Relaxed surfaces of V2PbCeO8 (I-4)

Miller indices refer to the conventional cell with roughly a = 5.2 Å, c = 11.8 Å. A slab's termination, or an adsorbate's site, needn't be the most stable one. Unless it was free, the lattice is the bulk crystal's, which may come from another functional.

A (112) slab (3 Ce, 24 O, 3 Pb and 6 V atoms), relaxed in r2SCAN+U with the first 14 atoms held:
36
Lattice="6.8936 0 0 0 7.2852 0 0 0 25.1089" pbc="T T F"
O 6.542 1.464 9.611
O 5.091 4.093 9.863
O 2.449 1.345 10.394
O 4.588 6.834 10.672
O 1.973 5.94 11.159
V 3.044 0 11.295
V 6.491 1.821 11.295
Pb 3.044 3.643 11.295
Ce 6.491 5.464 11.295
O 0.505 3.278 11.438
O 0.126 0.365 12.046
O 5.003 2.179 12.084
O 4.618 5.106 12.704
O 3.167 0.451 12.955
O 0.823 5.433 6.653
O 4.585 4.868 7.337
O 6.578 2.922 7.555
O 3.842 2.287 8.002
V 1.353 5.644 8.135
O 2.328 7.134 8.076
V 5.058 3.539 8.192
Pb 4.829 7.123 8.192
Ce 1.569 2.037 8.367
O 2.003 4.125 8.826
O 6.865 6.041 9.134
O 0.482 5.075 13.486
O 2.585 2.95 13.898
O 6.785 2.258 14.206
Ce 4.623 1.998 14.269
V 1.028 3.626 14.404
V 4.485 5.506 14.404
Pb 0.991 7.154 14.381
O 2.92 5.735 14.811
O 5.318 7.042 14.765
O 4.943 4.007 15.174
O 1.078 3.946 15.957

A (112) slab (3 Ce, 24 O, 3 Pb and 6 V atoms), relaxed in r2SCAN+U with the first 11 atoms held:
36
Lattice="6.8936 0 0 0 7.2852 0 0 0 25.1089" pbc="T T F"
O 0.823 5.433 6.652
O 4.585 4.868 7.337
O 6.578 2.922 7.554
O 3.842 2.287 8.002
V 1.353 5.644 8.135
O 2.328 7.134 8.075
V 5.058 3.539 8.192
Pb 4.829 7.123 8.191
Ce 1.569 2.037 8.366
O 2.003 4.125 8.825
O 6.865 6.041 9.133
O 6.539 1.464 9.733
O 5.161 4.053 9.862
O 2.383 1.468 10.414
O 4.489 6.871 10.51
O 1.931 6.025 11.102
V 2.995 0.071 11.261
Pb 3.058 3.794 11.266
Ce 6.455 5.486 11.292
V 6.522 1.853 11.365
O 0.529 3.313 11.51
O 4.952 2.242 12.005
O 0.075 0.372 12.187
O 4.692 5.201 12.673
O 3.133 0.469 12.894
O 0.479 5.126 13.508
O 2.584 2.985 13.858
Ce 4.592 2.041 14.199
O 6.75 2.313 14.167
V 1.02 3.662 14.375
V 4.484 5.561 14.395
Pb 0.925 7.202 14.419
O 2.909 5.766 14.744
O 5.285 7.102 14.795
O 4.928 4.063 15.143
O 1.083 3.955 15.933

A (112) slab with H added as an adsorbate (3 Ce, 1 H, 24 O, 3 Pb and 6 V atoms, net moment 1 μB), relaxed in r2SCAN+U with the first 11 atoms held:
37
Lattice="6.8936 0 0 0 7.2852 0 0 0 25.1089" pbc="T T F"
O 0.823 5.433 6.652
O 4.585 4.868 7.337
O 6.578 2.922 7.554
O 3.842 2.287 8.002
V 1.353 5.644 8.135
O 2.328 7.134 8.075
V 5.058 3.539 8.192
Pb 4.829 7.123 8.191
Ce 1.569 2.037 8.366
O 2.003 4.125 8.825
O 6.865 6.041 9.133
O 6.559 1.438 9.724
O 5.126 4.045 9.861
O 2.437 1.504 10.417
O 4.499 6.848 10.586
O 1.944 6.085 11.074
Pb 3.067 3.834 11.231
V 3.005 0.106 11.277
V 6.513 1.882 11.346
Ce 6.468 5.511 11.325
O 0.54 3.323 11.481
O 4.934 2.254 11.963
O 0.078 0.45 12.234
O 3.094 0.482 12.945
O 4.698 5.101 12.938
O 0.626 5.199 13.496
Ce 4.593 2.035 14.174
O 6.766 2.501 14.207
O 2.608 3.059 14.168
Pb 1.046 0.028 14.379
V 1.037 3.785 14.478
V 4.509 5.632 14.572
O 5.326 7.128 14.842
O 2.95 5.849 14.958
O 5.014 4.182 15.595
H 5.938 4.21 15.944
O 0.821 4.212 16.027

A (112) slab with H added as an adsorbate (3 Ce, 1 H, 24 O, 3 Pb and 6 V atoms, net moment 1 μB), relaxed in r2SCAN+U with the first 11 atoms held:
37
Lattice="6.8936 0 0 0 7.2852 0 0 0 25.1089" pbc="T T F"
O 1.078 3.946 6.652
O 4.943 4.007 7.436
O 2.92 5.735 7.798
O 5.318 7.042 7.845
V 1.028 3.626 8.206
V 4.485 5.506 8.206
Pb 0.991 7.154 8.229
Ce 4.623 1.998 8.341
O 6.785 2.258 8.404
O 2.585 2.95 8.712
O 0.482 5.075 9.124
O 3.152 0.422 9.697
O 4.628 5.143 9.918
O 0.076 0.347 10.437
O 4.956 2.234 10.551
O 0.552 3.222 11.163
V 6.492 1.801 11.253
Pb 3.081 3.727 11.288
Ce 6.459 5.435 11.309
V 3.024 7.271 11.328
O 1.943 5.959 11.487
O 4.501 6.807 12.136
O 2.399 1.347 12.198
O 5.161 4.016 12.782
O 6.463 1.401 12.894
O 0.014 6.045 13.641
O 2.022 4.235 13.838
Ce 1.508 1.979 14.172
V 5.016 3.513 14.44
Pb 4.791 7.153 14.459
O 3.799 2.264 14.605
V 1.345 5.61 14.57
O 2.317 7.028 14.686
O 6.537 2.939 15.108
O 4.571 4.859 15.295
H 0.146 4.521 16.226
O 0.768 5.274 16.204

A (112) slab with H added as an adsorbate (3 Ce, 1 H, 24 O, 3 Pb and 6 V atoms, net moment 1 μB), relaxed in r2SCAN+U with the first 11 atoms held:
37
Lattice="6.8936 0 0 0 7.2852 0 0 0 25.1089" pbc="T T F"
O 0.823 5.433 6.652
O 4.585 4.868 7.337
O 6.578 2.922 7.554
O 3.842 2.287 8.002
V 1.353 5.644 8.135
O 2.328 7.134 8.075
V 5.058 3.539 8.192
Pb 4.829 7.123 8.191
Ce 1.569 2.037 8.366
O 2.003 4.125 8.825
O 6.865 6.041 9.133
O 6.553 1.449 9.724
O 5.159 4.04 9.855
O 2.408 1.478 10.45
O 4.484 6.856 10.559
O 1.928 6.067 11.116
V 3.002 0.085 11.304
V 6.504 1.885 11.347
Pb 3.044 3.805 11.255
Ce 6.453 5.518 11.304
O 0.527 3.325 11.516
O 4.934 2.259 11.988
O 0.065 0.443 12.219
O 4.627 5.199 12.846
O 3.129 0.436 12.975
O 0.542 5.194 13.533
O 2.575 3.125 13.82
Ce 4.563 2.037 14.186
O 6.763 2.421 14.268
Pb 0.941 0.058 14.396
V 1.03 3.732 14.391
V 4.546 5.606 14.514
O 5.398 7.088 14.828
O 2.93 5.963 15.209
O 5.006 4.244 15.326
H 2.5 5.244 15.735
O 1.259 4.098 15.955

A (112) slab with H added as an adsorbate (3 Ce, 1 H, 24 O, 3 Pb and 6 V atoms, net moment 1 μB), relaxed in r2SCAN+U with the first 11 atoms held:
37
Lattice="6.8936 0 0 0 7.2852 0 0 0 25.1089" pbc="T T F"
O 0.823 5.433 6.652
O 4.585 4.868 7.337
O 6.578 2.922 7.554
O 3.842 2.287 8.002
V 1.353 5.644 8.135
O 2.328 7.134 8.075
V 5.058 3.539 8.192
Pb 4.829 7.123 8.191
Ce 1.569 2.037 8.366
O 2.003 4.125 8.825
O 6.865 6.041 9.133
O 6.552 1.443 9.722
O 5.148 4.044 9.863
O 2.399 1.468 10.427
O 4.486 6.878 10.541
O 1.933 6.048 11.145
V 2.997 0.087 11.293
Pb 3.078 3.816 11.265
Ce 6.432 5.506 11.298
V 6.534 1.869 11.351
O 0.55 3.306 11.512
O 4.995 2.283 12.043
O 0.081 0.432 12.246
O 4.675 5.224 12.763
O 3.114 0.505 12.941
O 0.56 5.08 13.584
O 2.581 3.117 13.885
Ce 4.651 1.982 14.231
O 0.036 2.387 14.394
Pb 1.029 7.258 14.406
V 1.104 3.708 14.471
V 4.532 5.563 14.487
O 5.409 7.064 14.838
O 2.967 5.837 14.975
O 4.998 4.104 15.234
O 1.312 4.079 16.192
H 2.084 4.676 16.258

A (112) slab with H added as an adsorbate (3 Ce, 1 H, 24 O, 3 Pb and 6 V atoms, net moment 1 μB), relaxed in r2SCAN+U with the first 11 atoms held:
37
Lattice="6.8936 0 0 0 7.2852 0 0 0 25.1089" pbc="T T F"
O 1.078 3.946 6.652
O 4.943 4.007 7.436
O 2.92 5.735 7.798
O 5.318 7.042 7.845
V 1.028 3.626 8.206
V 4.485 5.506 8.206
Pb 0.991 7.154 8.229
Ce 4.623 1.998 8.341
O 6.785 2.258 8.404
O 2.585 2.95 8.712
O 0.482 5.075 9.124
O 3.169 0.432 9.682
O 4.623 5.131 9.913
O 0.102 0.336 10.427
O 4.975 2.244 10.568
V 6.511 1.796 11.236
O 0.56 3.237 11.175
Pb 3.054 3.714 11.335
Ce 6.475 5.439 11.305
V 3.037 7.256 11.304
O 1.973 5.932 11.447
O 4.513 6.781 12.097
O 2.422 1.333 12.188
O 6.448 1.392 12.864
O 5.113 3.977 12.983
O 0.017 6.041 13.51
O 1.997 4.081 13.976
Ce 1.543 1.861 14.19
Pb 4.814 7.109 14.402
V 5.041 3.371 14.564
V 1.289 5.573 14.581
O 3.834 2.161 14.705
O 2.354 6.994 14.653
O 6.464 2.683 15.128
O 4.786 4.79 15.662
O 0.579 5.388 16.028
H 5.652 4.948 16.108

A (112) slab with H added as an adsorbate (3 Ce, 1 H, 24 O, 3 Pb and 6 V atoms, net moment 1 μB), relaxed in r2SCAN+U with the first 11 atoms held:
37
Lattice="6.8936 0 0 0 7.2852 0 0 0 25.1089" pbc="T T F"
O 1.078 3.946 6.652
O 4.943 4.007 7.436
O 2.92 5.735 7.798
O 5.318 7.042 7.845
V 1.028 3.626 8.206
V 4.485 5.506 8.206
Pb 0.991 7.154 8.229
Ce 4.623 1.998 8.341
O 6.785 2.258 8.404
O 2.585 2.95 8.712
O 0.482 5.075 9.124
O 3.166 0.415 9.675
O 4.629 5.147 9.914
O 0.081 0.36 10.494
O 4.946 2.215 10.568
O 0.517 3.221 11.127
V 6.467 1.808 11.295
Pb 3.018 3.706 11.278
Ce 6.459 5.444 11.31
V 3.055 7.261 11.306
O 1.98 5.953 11.463
O 4.537 6.82 12.123
O 2.404 1.344 12.153
O 5.118 3.993 12.802
O 6.449 1.491 12.975
O 0.032 6.025 13.548
O 1.988 4.035 13.739
Ce 1.586 1.82 14.164
V 4.976 3.464 14.422
V 1.399 5.509 14.478
Pb 4.85 7.052 14.464
O 3.862 2.165 14.605
O 2.418 6.958 14.583
O 6.554 2.946 15.269
O 4.471 4.758 15.286
H 0.006 3.727 15.783
O 0.845 5.165 15.97

A (112) slab with H added as an adsorbate (3 Ce, 1 H, 24 O, 3 Pb and 6 V atoms, net moment 1 μB), relaxed in r2SCAN+U with the first 11 atoms held:
37
Lattice="6.8936 0 0 0 7.2852 0 0 0 25.1089" pbc="T T F"
O 1.078 3.946 6.652
O 4.943 4.007 7.436
O 2.92 5.735 7.798
O 5.318 7.042 7.845
V 1.028 3.626 8.206
V 4.485 5.506 8.206
Pb 0.991 7.154 8.229
Ce 4.623 1.998 8.341
O 6.785 2.258 8.404
O 2.585 2.95 8.712
O 0.482 5.075 9.124
O 3.156 0.422 9.696
O 4.628 5.143 9.918
O 0.078 0.349 10.442
O 4.956 2.23 10.551
O 0.55 3.221 11.162
V 6.49 1.801 11.257
Pb 3.081 3.732 11.282
Ce 6.459 5.435 11.31
V 3.027 7.275 11.328
O 1.947 5.964 11.489
O 4.504 6.81 12.138
O 2.403 1.351 12.197
O 5.159 4.014 12.775
O 6.467 1.405 12.902
O 0.01 6.04 13.636
O 2.028 4.232 13.813
Ce 1.512 1.983 14.169
V 5.015 3.52 14.436
Pb 4.793 7.155 14.461
O 3.805 2.267 14.607
V 1.352 5.606 14.552
O 2.313 7.03 14.678
O 6.545 2.966 15.109
O 4.554 4.867 15.28
H 0.188 4.459 16.159
O 0.782 5.24 16.178

A (112) slab (3 Ce, 24 O, 3 Pb and 6 V atoms), relaxed in r2SCAN+U with the first 11 atoms held:
36
Lattice="6.8936 0 0 0 7.2852 0 0 0 25.1089" pbc="T T F"
O 1.078 3.946 6.652
O 4.943 4.007 7.436
O 2.92 5.735 7.798
O 5.318 7.042 7.845
V 1.028 3.626 8.206
V 4.485 5.506 8.206
Pb 0.991 7.154 8.229
Ce 4.623 1.998 8.341
O 6.785 2.258 8.404
O 2.585 2.95 8.712
O 0.482 5.075 9.124
O 3.131 0.395 9.701
O 4.665 5.146 9.921
O 0.072 0.315 10.413
O 4.947 2.195 10.536
O 0.53 3.256 11.086
V 6.507 1.804 11.209
V 2.998 0.002 11.338
Pb 3.054 3.733 11.3
Ce 6.452 5.438 11.316
O 1.915 5.969 11.51
O 4.479 6.81 12.115
O 2.378 1.414 12.151
O 5.183 3.973 12.722
O 6.509 1.401 12.833
O 6.826 6.018 13.493
O 1.972 4.09 13.734
Ce 1.554 1.982 14.175
V 5.062 3.454 14.388
V 1.337 5.604 14.446
O 2.307 7.103 14.503
Pb 4.814 7.081 14.48
O 3.816 2.236 14.556
O 6.556 2.773 15.022
O 4.593 4.795 15.226
O 0.837 5.355 15.933
